Relaxed point defects in BeZnGe2As4 (I-42m)

Each is one defect in a periodic cell, named by the atoms that it adds and removes. Nearby atoms may have rearranged, and its site needn't be the most stable one. Unless it was free, the lattice is the bulk crystal's, which may come from another functional.

One interstitial Ga atom (As24Be6GaGe12Zn6, charge +3), relaxed in r2SCAN:
49
Lattice="2.7687 -8.306 -5.4933 2.7687 8.306 -5.4933 8.306 -2.7687 5.4933" pbc="T T T"
Ge 5.747 -2.783 -8.207
As 4.102 -4.125 -6.795
As 7.069 -1.416 -6.713
As 4.154 1.504 -6.706
Be 2.765 -2.793 -5.464
Be 8.343 -2.774 -5.497
Zn 5.57 -0.003 -5.472
Be 2.793 2.779 -5.489
Be 8.279 2.762 -5.51
Zn 5.587 -5.657 -5.426
As 6.961 -4.059 -4.276
As 4.095 -1.464 -4.258
As 4.036 -7.036 -4.21
As 9.618 -1.424 -4.241
As 7.011 1.455 -4.208
As 4.148 4.062 -4.245
As 12.619 -4.033 -4.142
Ga 11.082 -5.555 -2.935
Ge 5.564 -8.319 -2.775
Ge 8.128 -5.553 -2.75
Ge 5.518 -2.776 -2.78
Ge 2.786 -0.046 -2.777
Ge 8.322 0.014 -2.757
Ge 5.562 2.743 -2.754
Ge 2.795 -5.515 -2.747
Ge 11.108 -2.579 -2.729
As 9.719 -9.818 -1.252
As 4.249 -4.216 -1.283
As 9.751 -4.215 -1.326
As 1.34 -1.344 -1.298
As 6.871 -1.34 -1.332
As 4.218 1.295 -1.315
As 9.812 1.289 -1.274
As 6.84 4.229 -1.275
As 6.8 -6.883 -1.235
Be 5.509 -0.07 -0.143
Zn 8.335 2.765 -0.148
Zn 8.32 -8.295 -0.017
Zn 2.809 -2.758 -0.022
Zn 8.213 -2.727 0.079
As 9.818 -1.362 1.226
As 9.767 -6.873 1.269
As 6.846 -4.281 1.268
As 4.27 -1.315 1.261
As 6.79 1.235 1.306
Ge 8.329 -5.55 2.729
Ge 5.549 -2.808 2.717
Ge 8.307 -0.197 2.735
Be 8.36 -2.77 5.372

One interstitial Ga atom (As24Be6GaGe12Zn6, charge +1), loosely relaxed in r2SCAN:
49
Lattice="2.7687 -8.306 -5.4933 2.7687 8.306 -5.4933 8.306 -2.7687 5.4933" pbc="T T T"
Ge 5.639 -2.717 -8.126
As 4.088 1.452 -6.78
As 4.062 -4.118 -6.749
As 7.061 -1.35 -6.689
Zn 5.537 -5.56 -5.49
Be 8.282 -2.753 -5.487
Zn 5.512 0.024 -5.467
Zn 11.014 -0.002 -5.474
As 4.066 -7.028 -4.251
As 6.987 -4.084 -4.231
As 12.538 -4.089 -4.183
As 4.081 -1.485 -4.234
As 9.591 -1.475 -4.202
As 6.995 1.456 -4.226
As 4.123 4.07 -4.213
Ge 5.555 -8.29 -2.773
Ge 2.778 -5.557 -2.782
Ge 8.298 -5.523 -2.754
Ge 5.529 -2.789 -2.766
Ge 8.255 -0.042 -2.779
Ge 5.524 2.716 -2.77
Ge 8.268 5.503 -2.799
Ge 11.054 -2.765 -2.735
Ge 2.781 -0.059 -2.738
As 9.756 1.323 -1.396
As 6.843 -6.851 -1.288
As 4.213 -4.241 -1.296
As 9.756 -4.222 -1.269
As 1.291 -1.349 -1.288
As 6.823 -1.326 -1.277
As 4.216 1.3 -1.279
As 6.743 4.28 -1.348
As 9.622 -9.885 -1.187
Zn 8.206 2.877 -0.177
Be 11.073 -0.024 -0.054
Be 5.516 -5.555 -0.043
Be 11.067 -5.543 -0.03
Zn 2.78 -2.77 -0.039
Zn 8.278 -2.776 -0.03
Be 5.527 -0.011 -0.036
Be 11.061 5.482 -0.024
As 9.782 -6.883 1.226
As 6.823 -4.238 1.229
As 4.224 -1.311 1.247
As 9.742 -1.382 1.308
As 6.818 1.299 1.287
Ga 9.611 1.413 1.3
Ge 8.328 -5.532 2.651
Ge 8.189 -0.147 2.864

One interstitial Ga atom (As24Be6GaGe12Zn6, charge -1), relaxed in r2SCAN:
49
Lattice="2.7687 -8.306 -5.4933 2.7687 8.306 -5.4933 8.306 -2.7687 5.4933" pbc="T T T"
Ge 5.648 -2.702 -8.09
As 4.083 1.481 -6.764
As 3.999 -4.149 -6.749
As 7.108 -1.311 -6.645
Zn 5.533 -5.531 -5.49
Be 8.321 -2.731 -5.461
Zn 5.525 0.058 -5.457
Be 2.79 2.786 -5.505
Be 2.772 8.266 -5.475
Zn 11.024 0.058 -5.432
As 4.094 -7.004 -4.214
As 7.001 -4.054 -4.221
As 4.08 -1.449 -4.224
As 9.609 -1.434 -4.17
As 7 1.502 -4.201
As 4.161 4.078 -4.176
As 12.539 -4.032 -4.147
Ge 2.774 -5.54 -2.768
Ge 8.31 -5.463 -2.77
Ge 5.518 -2.768 -2.762
Ge 2.791 -0.037 -2.753
Ge 5.514 2.713 -2.774
Ge 8.221 5.498 -2.757
Ge 5.572 -8.256 -2.732
Ge 11.064 -2.719 -2.747
Ge 8.238 -0.02 -2.75
As 6.865 -6.793 -1.274
As 4.215 -4.219 -1.278
As 9.762 -4.176 -1.276
As 1.299 -1.32 -1.277
As 4.204 1.308 -1.28
As 9.755 1.344 -1.338
As 6.72 4.256 -1.338
As 6.798 -1.304 -1.229
As 9.519 -9.972 -1.053
Zn 8.247 2.932 -0.144
Be 5.532 -5.506 -0.009
Be 11.075 -5.513 -0.039
Zn 2.792 -2.741 -0.012
Zn 8.313 -2.721 -0.001
Be 5.525 0.05 -0.002
As 9.809 -6.833 1.257
As 6.836 -4.18 1.272
As 4.232 -1.262 1.284
As 9.801 -1.344 1.338
As 6.807 1.402 1.295
Ga 9.574 1.43 1.441
Ge 8.317 -5.523 2.683
Ge 8.069 -0.235 2.897

One interstitial Ga atom (As24Be6GaGe12Zn6, atomic moments summing to 0.5 μB), relaxed in r2SCAN:
49
Lattice="2.7687 -8.306 -5.4933 2.7687 8.306 -5.4933 8.306 -2.7687 5.4933" pbc="T T T"
Ge 5.646 -2.719 -8.137
As 4.05 -4.131 -6.757
As 4.079 1.448 -6.788
As 7.073 -1.346 -6.684
Zn 5.537 -5.556 -5.491
Be 8.297 -2.756 -5.49
Zn 5.515 0.03 -5.469
Zn 11.012 0.004 -5.472
As 4.073 -7.03 -4.245
As 6.994 -4.08 -4.232
As 12.529 -4.067 -4.176
As 4.081 -1.483 -4.235
As 9.595 -1.471 -4.197
As 6.999 1.466 -4.225
As 4.144 4.051 -4.205
Ge 5.559 -8.291 -2.767
Ge 2.772 -5.559 -2.786
Ge 8.302 -5.51 -2.774
Ge 5.527 -2.789 -2.772
Ge 11.046 -2.757 -2.758
Ge 2.782 -0.067 -2.752
Ge 8.244 -0.045 -2.786
Ge 5.519 2.693 -2.789
Ge 8.248 5.485 -2.794
As 9.748 1.319 -1.386
As 6.73 4.252 -1.361
As 6.849 -6.84 -1.297
As 4.213 -4.241 -1.299
As 9.759 -4.216 -1.283
As 1.288 -1.353 -1.292
As 6.818 -1.328 -1.264
As 4.208 1.292 -1.287
As 9.588 -9.923 -1.158
Zn 8.217 2.891 -0.166
Be 5.522 -5.546 -0.042
Be 11.073 -5.541 -0.042
Zn 2.781 -2.773 -0.034
Zn 8.303 -2.761 -0.024
Be 5.527 0.003 -0.032
Be 11.082 -0.021 -0.046
Be 11.059 5.478 -0.019
As 9.787 -6.875 1.222
As 6.832 -4.225 1.232
As 9.77 -1.373 1.32
As 4.228 -1.304 1.251
As 6.815 1.327 1.286
Ga 9.612 1.42 1.336
Ge 8.32 -5.542 2.653
Ge 8.157 -0.176 2.867

One interstitial Ga atom (As24Be6GaGe12Zn6, charge +2, atomic moments summing to 0.6 μB), relaxed in r2SCAN:
49
Lattice="2.7687 -8.306 -5.4933 2.7687 8.306 -5.4933 8.306 -2.7687 5.4933" pbc="T T T"
Ge 5.732 -2.799 -8.21
As 4.124 -4.136 -6.77
As 7.063 -1.428 -6.722
As 4.147 1.509 -6.724
Be 2.775 -2.781 -5.464
Be 8.336 -2.78 -5.495
Zn 5.558 -0.006 -5.487
Be 2.793 2.779 -5.495
Be 8.282 2.761 -5.51
Zn 5.586 -5.647 -5.434
As 6.962 -4.06 -4.263
As 4.054 -7.04 -4.213
As 12.605 -4.051 -4.163
As 4.101 -1.467 -4.241
As 9.617 -1.429 -4.239
As 7.011 1.446 -4.217
As 4.146 4.057 -4.242
Ga 11.077 -5.556 -2.896
Ge 5.56 -8.32 -2.765
Ge 2.806 -5.521 -2.756
Ge 8.148 -5.541 -2.756
Ge 5.536 -2.776 -2.773
Ge 2.788 -0.043 -2.775
Ge 8.323 0.011 -2.76
Ge 5.557 2.734 -2.763
Ge 8.307 5.5 -2.77
Ge 11.099 -2.602 -2.729
As 9.726 -9.816 -1.257
As 4.251 -4.214 -1.285
As 9.733 -4.194 -1.286
As 1.335 -1.342 -1.297
As 6.861 -1.321 -1.316
As 4.222 1.292 -1.306
As 9.811 1.293 -1.289
As 6.832 4.224 -1.289
As 6.809 -6.873 -1.245
Zn 8.331 2.764 -0.156
Be 5.499 -0.064 -0.11
Zn 8.32 -8.295 -0.019
Zn 2.803 -2.763 -0.023
Zn 8.22 -2.725 0.059
As 9.823 -1.368 1.23
As 9.78 -6.87 1.26
As 6.84 -4.268 1.268
As 4.253 -1.32 1.266
As 6.81 1.252 1.276
Ge 8.33 -5.549 2.717
Ge 8.318 -0.182 2.725
Be 8.355 -2.77 5.393
